Relaxed structures from a DFT study of AlClI3 adsorbed on Al/Rh-terminated RhAl(110)

They can include metastable forms and reference structures, such as a clean host or a free molecule. Learned potentials proposed many of the starting structures, and made any amorphous part.

A slab (Al33ClI3Rh32), relaxed in rev-vdW-DF2 with the first 32 atoms held:
69
Lattice="10.3569 0 0 -3.4523 9.7646 0 0 0 25" pbc="T T F"
Rh 0.863 1.221 6
Al 3.452 1.221 6
Rh 6.042 1.221 6
Al 8.631 1.221 6
Al 0 3.662 6
Rh 2.589 3.662 6
Al 5.178 3.662 6
Rh 7.768 3.662 6
Rh -0.863 6.103 6
Al 1.726 6.103 6
Rh 4.315 6.103 6
Al 6.905 6.103 6
Al -1.726 8.544 6
Rh 0.863 8.544 6
Al 3.452 8.544 6
Rh 6.042 8.544 6
Al 0 0 8.114
Rh 2.589 0 8.114
Al 5.178 0 8.114
Rh 7.768 0 8.114
Rh -0.863 2.441 8.114
Al 1.726 2.441 8.114
Rh 4.315 2.441 8.114
Al 6.905 2.441 8.114
Al -1.726 4.882 8.114
Rh 0.863 4.882 8.114
Al 3.452 4.882 8.114
Rh 6.042 4.882 8.114
Rh -2.589 7.324 8.114
Al 0 7.324 8.114
Rh 2.589 7.324 8.114
Al 5.179 7.324 8.114
Rh 0.863 1.226 10.176
Al 3.445 1.226 10.243
Rh 6.057 1.208 10.191
Al -0.005 3.666 10.24
Rh 2.584 3.659 10.176
Rh 7.741 3.675 10.204
Rh -0.885 6.124 10.204
Rh 4.32 6.088 10.193
Rh 0.88 8.534 10.191
Al 3.456 8.541 10.238
Rh 6.057 8.545 10.193
Al 8.632 1.227 10.264
Al 5.172 3.652 10.254
Al 1.721 6.099 10.264
Al 6.917 6.094 10.281
Al -1.719 8.553 10.254
Rh 2.589 0.013 12.25
Rh 4.303 2.437 12.25
Rh -0.855 2.469 12.257
Rh 0.839 4.866 12.257
Al 5.231 7.286 12.254
Rh 2.622 7.353 12.304
Rh 4.298 9.723 12.304
Al 5.12 0.041 12.367
Al -0.007 0.072 12.356
Al 6.932 2.405 12.386
Al -1.72 4.878 12.442
Al 3.382 4.865 12.357
Rh 6.013 4.853 12.351
Al 0.043 7.31 12.386
Rh -2.571 7.361 12.351
Al 1.724 2.443 12.492
I 3.711 8.361 14.8
I 5.538 4.499 15.063
I -2.395 7.926 15.063
Al 5.715 6.944 15.896
Cl 5.445 7.135 17.979

A slab (Al33ClI3Rh32), relaxed in rev-vdW-DF2 with the first 32 atoms held:
69
Lattice="10.3569 0 0 -3.4523 9.7646 0 0 0 25" pbc="T T F"
Rh 0.863 1.221 6
Al 3.452 1.221 6
Rh 6.042 1.221 6
Al 8.631 1.221 6
Al 0 3.662 6
Rh 2.589 3.662 6
Al 5.178 3.662 6
Rh 7.768 3.662 6
Rh -0.863 6.103 6
Al 1.726 6.103 6
Rh 4.315 6.103 6
Al 6.905 6.103 6
Al -1.726 8.544 6
Rh 0.863 8.544 6
Al 3.452 8.544 6
Rh 6.042 8.544 6
Al 0 0 8.114
Rh 2.589 0 8.114
Al 5.178 0 8.114
Rh 7.768 0 8.114
Rh -0.863 2.441 8.114
Al 1.726 2.441 8.114
Rh 4.315 2.441 8.114
Al 6.905 2.441 8.114
Al -1.726 4.882 8.114
Rh 0.863 4.882 8.114
Al 3.452 4.882 8.114
Rh 6.042 4.882 8.114
Rh -2.589 7.324 8.114
Al 0 7.324 8.114
Rh 2.589 7.324 8.114
Al 5.179 7.324 8.114
Rh 0.855 1.227 10.198
Rh 6.047 1.21 10.216
Al 0.011 3.68 10.222
Rh 2.596 3.655 10.184
Al 5.177 3.663 10.23
Rh 7.776 3.656 10.196
Rh -0.873 6.11 10.187
Al 1.722 6.102 10.247
Rh 4.318 6.109 10.198
Al -1.725 8.545 10.234
Rh 0.866 8.546 10.192
Al 3.455 8.547 10.239
Rh 6.025 8.545 10.224
Al 3.439 1.225 10.273
Al 8.621 1.208 10.252
Al 6.915 6.093 10.27
Al -0.002 0.02 12.324
Al 6.911 2.449 12.328
Rh 9.491 2.441 12.29
Rh 4.287 2.512 12.3
Rh 0.847 4.859 12.253
Al 3.387 4.933 12.343
Rh 5.979 4.86 12.284
Rh -2.521 7.329 12.299
Rh 2.589 7.406 12.289
Rh -0.863 9.706 12.296
Rh 7.76 0.028 12.421
Al 5.114 0.059 12.366
Al 1.71 2.431 12.443
Al 8.62 4.869 12.434
Al 0.053 7.28 12.37
Al 5.255 7.268 12.381
Al 8.76 1.47 14.305
I 5.52 3.459 14.67
I 3.729 8.118 14.698
I -2.093 8.796 14.669
Cl 8.758 1.459 16.416

A slab (Al33ClI3Rh32), relaxed in rev-vdW-DF2 with the first 32 atoms held:
69
Lattice="10.3569 0 0 -3.4523 9.7646 0 0 0 25" pbc="T T F"
Rh 0.863 1.221 6
Al 3.452 1.221 6
Rh 6.042 1.221 6
Al 8.631 1.221 6
Al 0 3.662 6
Rh 2.589 3.662 6
Al 5.178 3.662 6
Rh 7.768 3.662 6
Rh -0.863 6.103 6
Al 1.726 6.103 6
Rh 4.315 6.103 6
Al 6.905 6.103 6
Al -1.726 8.544 6
Rh 0.863 8.544 6
Al 3.452 8.544 6
Rh 6.042 8.544 6
Al 0 0 8.114
Rh 2.589 0 8.114
Al 5.178 0 8.114
Rh 7.768 0 8.114
Rh -0.863 2.441 8.114
Al 1.726 2.441 8.114
Rh 4.315 2.441 8.114
Al 6.905 2.441 8.114
Al -1.726 4.882 8.114
Rh 0.863 4.882 8.114
Al 3.452 4.882 8.114
Rh 6.042 4.882 8.114
Rh -2.589 7.324 8.114
Al 0 7.324 8.114
Rh 2.589 7.324 8.114
Al 5.179 7.324 8.114
Rh 0.86 1.228 10.177
Al 3.446 1.226 10.239
Rh 6.057 1.209 10.191
Al -0.005 3.665 10.242
Rh 2.582 3.66 10.173
Rh 7.744 3.673 10.205
Rh -0.884 6.123 10.203
Rh 4.316 6.09 10.193
Rh 0.882 8.532 10.192
Al 3.455 8.543 10.239
Rh 6.058 8.546 10.19
Al 8.629 1.227 10.266
Al 5.175 3.655 10.259
Al 1.721 6.097 10.264
Al 6.915 6.091 10.276
Al -1.718 8.553 10.253
Rh 2.591 0.016 12.244
Rh 4.3 2.435 12.245
Al 5.229 7.3 12.243
Rh -0.86 2.466 12.261
Rh 0.84 4.866 12.256
Rh 6.021 4.87 12.338
Rh -2.574 7.359 12.348
Rh 2.621 7.353 12.306
Rh 4.297 9.725 12.302
Al 5.123 0.042 12.375
Al -0.004 0.069 12.36
Al 6.915 2.41 12.409
Al -1.717 4.879 12.434
Al 3.387 4.852 12.362
Al 0.041 7.313 12.385
Al 1.725 2.442 12.493
I 3.73 8.293 14.797
Cl 5.607 4.778 14.949
I -2.413 7.845 15.067
Al 5.713 6.77 15.821
I 5.364 6.821 18.282
